Relaxed structures: Re(0001) on ZrO2(001) (tetragonal zirconia structure)

The metal film is strained to fit the substrate, and the learned potential PET-MAD placed it. DFT then relaxed the substrate's upper half and the film's two nearest planes, with the rest of the film rigid.

The substrate's slab alone (48 O and 24 Zr atoms), relaxed in r2SCAN+rVV10:
72
Lattice="3.5935 7.187 0 -7.187 7.187 0 0 0 29.2892" pbc="T T F"
O -1.832 3.592 5.5
O 1.761 3.592 5.5
O -5.426 7.185 5.5
O -1.832 7.185 5.5
O 1.761 7.185 5.5
O -1.832 10.779 5.5
Zr -0.037 3.592 6.444
Zr -3.631 7.185 6.444
Zr -0.037 7.185 6.444
Zr 3.556 7.185 6.444
Zr -3.631 10.779 6.444
Zr -0.037 10.779 6.444
O -0.031 1.795 7.387
O -3.624 5.389 7.387
O -0.031 5.389 7.387
O -3.624 8.982 7.387
O -0.031 8.982 7.387
O -3.624 12.576 7.387
O -1.819 3.592 8.101
O 1.775 3.592 8.101
O -5.412 7.186 8.101
O -1.819 7.186 8.101
O 1.775 7.186 8.101
O -1.819 10.779 8.101
Zr -1.796 1.796 9.085
Zr -5.389 5.389 9.085
Zr -1.796 5.389 9.085
Zr 1.798 5.389 9.085
Zr -5.389 8.983 9.085
Zr -1.796 8.983 9.085
O 0 1.797 10.118
O -3.594 5.39 10.118
O 0 5.39 10.118
O -3.593 8.984 10.118
O 0 8.984 10.118
O -3.593 12.577 10.118
O -1.797 3.593 10.738
O 1.796 3.593 10.739
O -5.391 7.187 10.736
O -1.798 7.187 10.74
O 1.795 7.187 10.74
O -1.798 10.78 10.74
Zr -3.59 3.594 11.732
Zr 0.003 3.593 11.734
Zr -7.183 7.185 11.731
Zr -3.593 7.186 11.734
Zr 0.002 7.186 11.734
Zr -3.592 10.781 11.735
O 0.042 1.794 12.693
O -3.701 5.389 12.692
O -0.107 5.39 12.692
O -3.554 8.983 12.694
O 0.04 8.985 12.693
O -3.697 12.578 12.693
O -1.834 3.592 13.469
O 1.753 3.593 13.469
O -5.427 7.187 13.464
O -1.838 7.187 13.471
O 1.755 7.186 13.473
O -1.839 10.78 13.473
Zr -5.167 5.39 14.396
Zr -1.573 5.389 14.397
Zr 2.019 5.392 14.398
Zr -5.679 8.983 14.398
Zr -2.086 8.982 14.401
Zr 1.508 8.984 14.402
O -0.255 1.797 15.331
O -3.403 5.388 15.331
O 0.191 5.396 15.332
O -3.847 8.988 15.331
O -0.254 8.982 15.333
O -3.401 12.576 15.328

The substrate's slab alone (48 O and 24 Zr atoms), relaxed in r2SCAN+rVV10:
72
Lattice="3.5935 7.187 0 -7.187 7.187 0 0 0 29.2892" pbc="T T F"
O -1.832 3.592 5.5
O 1.761 3.592 5.5
O -5.426 7.185 5.5
O -1.832 7.185 5.5
O 1.761 7.185 5.5
O -1.832 10.779 5.5
Zr -0.037 3.592 6.444
Zr -3.631 7.185 6.444
Zr -0.037 7.185 6.444
Zr 3.556 7.185 6.444
Zr -3.631 10.779 6.444
Zr -0.037 10.779 6.444
O -0.031 1.795 7.387
O -3.624 5.389 7.387
O -0.031 5.389 7.387
O -3.624 8.982 7.387
O -0.031 8.982 7.387
O -3.624 12.576 7.387
O -1.819 3.592 8.101
O 1.775 3.592 8.101
O -5.412 7.186 8.101
O -1.819 7.186 8.101
O 1.775 7.186 8.101
O -1.819 10.779 8.101
Zr -1.796 1.796 9.085
Zr -5.389 5.389 9.085
Zr -1.796 5.389 9.085
Zr 1.798 5.389 9.085
Zr -5.389 8.983 9.085
Zr -1.796 8.983 9.085
O 0 1.797 10.118
O -3.594 5.39 10.118
O 0 5.39 10.118
O -3.593 8.984 10.118
O 0 8.984 10.118
O -3.593 12.577 10.118
O -1.798 3.593 10.73
O 1.796 3.593 10.73
O -5.391 7.187 10.73
O -1.798 7.187 10.73
O 1.795 7.187 10.73
O -1.798 10.78 10.73
Zr -0.001 3.588 11.728
Zr -3.595 7.181 11.728
Zr -0.001 7.181 11.728
Zr -3.595 10.775 11.728
Zr -0.001 10.775 11.728
Zr -3.595 14.368 11.728
O -0.005 1.791 12.699
O -3.599 5.385 12.699
O -0.005 5.385 12.699
O -3.599 8.978 12.699
O -0.005 8.978 12.699
O -3.599 12.572 12.699
O -1.808 3.587 13.439
O 1.786 3.587 13.439
O -5.401 7.181 13.439
O -1.808 7.181 13.439
O 1.786 7.181 13.439
O -1.808 10.774 13.439
Zr -1.816 5.384 14.374
Zr 1.777 5.384 14.374
Zr -5.41 8.978 14.374
Zr -1.816 8.978 14.374
Zr 1.777 8.978 14.374
Zr -1.816 12.571 14.374
O -0.018 1.79 15.314
O -3.611 5.384 15.314
O -0.018 5.384 15.314
O -3.611 8.977 15.314
O -0.018 8.977 15.314
O -3.611 12.571 15.314

The strained film alone (48 Re atoms), relaxed in r2SCAN+rVV10:
48
Lattice="3.5935 7.187 0 -7.187 7.187 0 0 0 29.2892" pbc="T T F"
Re -2.767 3.051 17.585
Re -0.072 3.051 17.585
Re -4.264 5.446 17.585
Re -1.569 5.446 17.585
Re 1.126 5.446 17.585
Re -5.762 7.842 17.585
Re -3.066 7.842 17.585
Re -0.371 7.842 17.585
Re 2.324 7.842 17.585
Re -4.564 10.238 17.585
Re -1.869 10.238 17.585
Re -3.366 12.633 17.585
Re 0.046 1.458 19.688
Re -1.452 3.853 19.688
Re 1.243 3.853 19.688
Re -5.644 6.249 19.688
Re -2.949 6.249 19.688
Re -0.254 6.249 19.688
Re 2.441 6.249 19.688
Re -4.446 8.645 19.688
Re -1.751 8.645 19.688
Re 0.944 8.645 19.688
Re -3.249 11.04 19.688
Re -0.553 11.04 19.688
Re -2.767 3.036 21.994
Re -0.072 3.036 21.994
Re -4.264 5.432 21.994
Re -1.569 5.432 21.994
Re 1.126 5.432 21.994
Re -5.762 7.828 21.994
Re -3.067 7.828 21.994
Re -0.371 7.828 21.994
Re 2.324 7.828 21.994
Re -4.564 10.223 21.994
Re -1.869 10.223 21.994
Re -3.366 12.619 21.994
Re 0.028 1.439 24.219
Re -1.469 3.835 24.219
Re 1.226 3.835 24.219
Re -5.662 6.231 24.219
Re -2.967 6.231 24.219
Re -0.272 6.231 24.219
Re 2.424 6.231 24.219
Re -4.464 8.626 24.219
Re -1.769 8.626 24.219
Re 0.926 8.626 24.219
Re -3.266 11.022 24.219
Re -0.571 11.022 24.219
